Relaxed surfaces of CeAuCaBiO6 (P2/m)

Miller indices refer to the conventional cell with roughly a = 7.6 Å, b = 5.6 Å, c = 6.8 Å, beta = 101.3°. A slab's termination, or an adsorbate's site, needn't be the most stable one. Unless it was free, the lattice is the bulk crystal's, which may come from another functional.

A (210) slab (8 Au, 8 Bi, 8 Ca, 8 Ce and 48 O atoms), relaxed in PBEsol:
80
Lattice="6.8425 0 0 -1.2814 13.3653 0 0 0 27.0667" pbc="T T F"
O 3.671 2.762 7.903
O 2.973 9.512 8.014
O 5.061 6.318 8.19
O -0.156 9.702 8.302
O 4.66 13.102 8.253
O 0.613 3.133 8.479
Bi 3.499 4.966 8.705
Ca 2.927 11.677 8.674
Ce 5.594 1.841 8.93
Au 2.138 1.894 8.871
Ce 4.831 8.49 8.902
Au 1.414 8.578 8.861
Ca 0.037 5.343 9.161
Bi -0.555 12.065 9.21
O 3.537 0.523 9.288
O 2.842 7.317 9.443
O 5.152 4.026 9.741
O -0.004 7.567 9.838
O 4.66 10.777 9.792
O 0.783 0.956 10
O 2.261 11.506 10.878
O 2.982 4.916 10.966
O 5.199 1.716 11.164
O 4.65 8.462 11.249
O 0.09 5.211 11.456
O -0.524 11.994 11.503
Bi 3.48 0.421 11.63
Ca 2.865 7.106 11.727
Au 1.538 3.947 11.947
Ce 4.98 3.939 12.023
Au 0.85 10.632 11.965
Ce 4.239 10.612 12.005
Bi -0.483 7.504 12.232
Ca 0.129 0.775 12.274
O 2.236 9.281 12.406
O 2.993 2.701 12.475
O 3.864 12.772 12.721
O 4.703 6.143 12.79
O 0.118 2.998 12.956
O -0.57 9.774 13.058
O 2.287 6.88 14.009
O 2.881 0.29 14.111
O 4.695 3.882 14.345
O 3.856 10.511 14.277
O 0.005 0.587 14.591
O -0.519 7.373 14.661
Ca 2.87 2.513 14.793
Bi 2.2 9.15 14.835
Ce 3.579 12.715 15.043
Au 0.866 6.022 15.101
Ce 4.32 6.042 15.062
Au 0.179 12.707 15.12
Ca 5.694 9.548 15.34
Bi 6.361 2.867 15.437
O 2.241 4.66 15.564
O 1.627 11.443 15.61
O 3.91 8.192 15.818
O 4.642 1.572 15.902
O 5.577 11.738 16.101
O 6.298 5.148 16.189
O 2.215 2.333 17.067
O 1.721 9.087 17.228
O 3.899 5.877 17.275
O 3.407 12.628 17.325
O 5.718 9.337 17.623
O 6.304 2.765 17.779
Bi 2.272 4.589 17.856
Ca 1.68 11.311 17.906
Ce 4.247 1.447 18.137
Au 0.86 1.395 18.195
Au 0.302 8.076 18.205
Ce 3.729 8.164 18.165
Ca 5.633 4.976 18.392
Bi 5.06 11.687 18.362
O 2.385 0.156 18.588
O 3.899 3.552 18.813
O 1.873 6.952 18.765
O 3.499 10.336 18.876
O 5.587 7.142 19.053
O 6.17 0.526 19.163
